Relaxed structures from a DFT study of the aqueous cleavage of the Si-O bond of SiF3-OSi(OH)3 (a cluster model of SiO2) by H3PO4 with H3O⁺; 3 further explicit waters, its parts already together

They can include metastable forms and fragments. Learned potentials proposed many of the starting structures.

The reactants' complex (3 F, 15 H, 12 O, 1 P and 2 Si atoms, charge +1, singlet), relaxed in B3LYP-D4 in a continuum of water:
33
pbc="F F F"
O 0.71 0.705 -1.429
Si 1.317 1.67 -0.253
O 2.128 2.963 -0.815
O 2.251 0.86 0.786
O -0.019 2.284 0.464
Si -1.264 3.239 0.65
F -2.653 2.602 0.24
F -1.108 4.506 -0.302
F -1.377 3.841 2.109
O -3.461 -1.433 -0.207
P -1.888 -1.393 -0.341
O -1.739 -0.137 -1.253
O -1.262 -1.091 1.064
O -1.299 -2.652 -0.875
O 1.427 -1.636 1.418
O 1.237 -2.929 -0.81
O 2.157 -1.24 -2.591
O -1.828 1.007 2.408
H 1.286 0.036 -1.887
H 3.027 2.857 -1.16
H 1.997 -0.058 1.064
H -3.818 -2.203 0.271
H -0.79 0.195 -1.369
H 0.456 -1.502 1.51
H 1.443 -2.485 0.083
H 1.732 -2.063 2.233
H -1.538 -0.242 1.57
H 0.212 -2.865 -0.889
H 1.626 -2.332 -1.528
H 3.123 -1.129 -2.593
H 1.912 -1.432 -3.512
H -1.262 1.031 3.196
H -2.737 1.026 2.748

The products' complex (3 F, 15 H, 12 O, 1 P and 2 Si atoms, charge +1, singlet), relaxed in B3LYP-D4 in a continuum of water:
33
pbc="F F F"
O 0.667 0.03 3.054
Si 1.237 -1.132 2.083
O 0.061 -1.712 1.109
O 1.833 -2.239 3.116
O 2.398 -0.597 1.028
Si -0.911 2.784 0.728
F -1.773 3.964 1.527
F -0.443 3.861 -0.406
F 0.049 2.56 2.032
O 1.713 0.092 -1.341
P 0.707 1.253 -1.452
O -0.325 0.92 -2.55
O 1.518 2.485 -1.976
O 0.074 1.529 -0.1
O 0.532 -2.776 -1.285
O -2.239 1.811 0.514
O -1.556 -1.299 -2.157
O -2.207 -0.753 0.296
H 0.466 0.914 2.696
H 0.295 -2.178 0.256
H 2.161 -3.084 2.775
H 2.05 -0.157 -0.411
H -0.853 0.046 -2.445
H 1.074 3.351 -1.893
H 1.346 -2.402 -1.663
H -3.074 2.15 0.876
H 3.245 -0.257 1.36
H -1.351 -1.083 0.73
H -2.228 0.262 0.382
H -0.842 -1.968 -1.983
H -2.147 -1.666 -2.834
H 0.614 -3.739 -1.38
H -2.093 -0.969 -0.688

An intermediate (3 F, 15 H, 12 O, 1 P and 2 Si atoms, charge +1, singlet), relaxed in B3LYP-D4 in a continuum of water:
33
pbc="F F F"
O -2.58 2.87 -1.124
Si -1.65 1.596 -0.719
O -2.027 0.409 -1.786
O -0.05 1.861 -0.954
O -1.919 1.218 0.833
Si -1.503 0.273 2.102
F -2.445 -0.966 2.564
F -2.228 1.276 3.217
F -0.049 0.5 2.819
O -0.049 -2.95 -0.317
P 0.15 -2.163 0.999
O 1.642 -1.916 1.309
O -0.239 -3.123 2.173
O -0.669 -0.889 0.954
O 1.656 2.029 1.104
O 1.531 0.242 -2.214
O 2.859 -0.096 -0.015
O -0.31 -1.569 -2.45
H -2.711 3.593 -0.491
H -2.955 0.277 -2.036
H 0.538 2.026 -0.165
H -0.17 -2.42 -1.189
H 0.899 0.941 -1.83
H -1.145 -3.483 2.156
H 2.59 0.75 0.435
H 2.073 2.873 1.34
H 1.252 1.688 1.923
H 2.143 0.016 -1.434
H 0.934 -0.558 -2.392
H 2.147 -1.204 0.768
H 3.829 -0.139 0.001
H -0.497 -2.042 -3.278
H -1.047 -0.92 -2.302

An intermediate (3 F, 15 H, 12 O, 1 P and 2 Si atoms, charge +1, singlet), relaxed in B3LYP-D4 in a continuum of water:
33
pbc="F F F"
O 0.646 1.763 1.606
Si 0.094 0.322 2.069
O 0.409 0.03 3.629
O -1.514 0.096 1.87
O 0.769 -0.815 1.022
Si 2.63 -1.027 0.519
F 2.227 -2.577 0.335
F 4.225 -1.317 0.24
F 2.927 -0.351 1.958
O 2.436 1.262 -2.885
P 1.459 0.685 -1.773
O 0.597 -0.324 -2.462
O 0.77 1.819 -1.041
O 2.446 -0.011 -0.749
O -1.571 -1.303 -1.718
O -1.538 2.601 -1.48
O -2.808 0.627 -0.461
O -0.792 -2.768 0.344
H 0.732 1.909 0.625
H 1.297 0.181 3.987
H -2.099 0.068 2.643
H 3.008 1.992 -2.592
H -2.458 0.472 0.453
H -1.684 3.429 -0.988
H 0.176 -1.606 0.772
H -1.341 -1.943 -0.981
H -0.666 -0.87 -2.023
H -2.126 1.873 -1.06
H -0.532 2.292 -1.327
H -2.124 -0.572 -1.289
H -3.777 0.643 -0.402
H -0.342 -3.609 0.156
H -1.477 -2.972 1.003

An intermediate (3 F, 15 H, 12 O, 1 P and 2 Si atoms, charge +1, singlet), relaxed in B3LYP-D4 in a continuum of water:
33
pbc="F F F"
O -0.192 1.248 -2.313
Si -0.176 1.94 -0.818
O 0.088 3.526 -1.041
O -1.613 1.668 -0.033
O 0.92 1.094 -0.007
Si 1.442 0.884 1.636
F 3.01 1.333 1.363
F 1.657 0.511 3.245
F 0.912 2.427 2.036
O 3.052 -2.76 0.244
P 1.959 -1.657 -0.002
O 2.565 -0.726 -1.124
O 0.717 -2.37 -0.469
O 1.759 -0.844 1.278
O -0.783 -1.328 -2.302
O -0.501 0.306 2.023
O -2.783 -0.862 -0.69
O -1.312 -2.065 1.072
H -0.587 1.716 -3.065
H 0.13 4.125 -0.279
H -2.284 2.369 0.008
H 3.91 -2.442 0.581
H 2.13 0.158 -1.085
H -2.628 0.085 -0.474
H -1.657 -1.244 -1.798
H -0.74 0.464 2.953
H -2.008 -1.689 0.434
H -0.999 -1.269 1.591
H -1.136 0.829 1.47
H -0.135 -1.771 -1.649
H -3.734 -0.976 -0.848
H -0.475 -0.375 -2.419
H -0.51 -2.307 0.482

An intermediate (3 F, 15 H, 12 O, 1 P and 2 Si atoms, charge +1, singlet), relaxed in B3LYP-D4 in a continuum of water:
33
pbc="F F F"
O 1.524 0.969 -0.893
Si 0.504 2.048 -0.282
O -0.883 2.055 -1.142
O 1.258 3.478 -0.202
O 0.145 1.658 1.33
Si -0.96 0.294 2.145
F -2.297 1.14 1.669
F -1.833 -0.94 2.859
F -0.782 1.162 3.547
O 0.238 -2.389 -0.669
P -1.12 -1.84 -0.098
O -1.589 -2.879 0.996
O -2.111 -1.719 -1.206
O -0.809 -0.51 0.616
O -1.535 0.115 -2.847
O 0.624 -0.565 2.62
O 0.934 -0.665 -2.921
O 2.196 -1.228 0.665
H 1.323 0.415 -1.698
H -1.61 2.656 -0.907
H 0.821 4.264 0.162
H 1.301 -0.833 1.913
H -1.854 -2.461 1.845
H -1.861 -0.643 -2.211
H -0.59 -0.17 -3.076
H -1.404 0.912 -2.255
H 0.476 2.286 2
H 1.094 -0.235 3.404
H 0.886 -1.524 -2.458
H 1.05 -2.112 -0.146
H 1.515 -0.786 -3.689
H 3.103 -1.542 0.809
H 2.246 -0.412 0.118
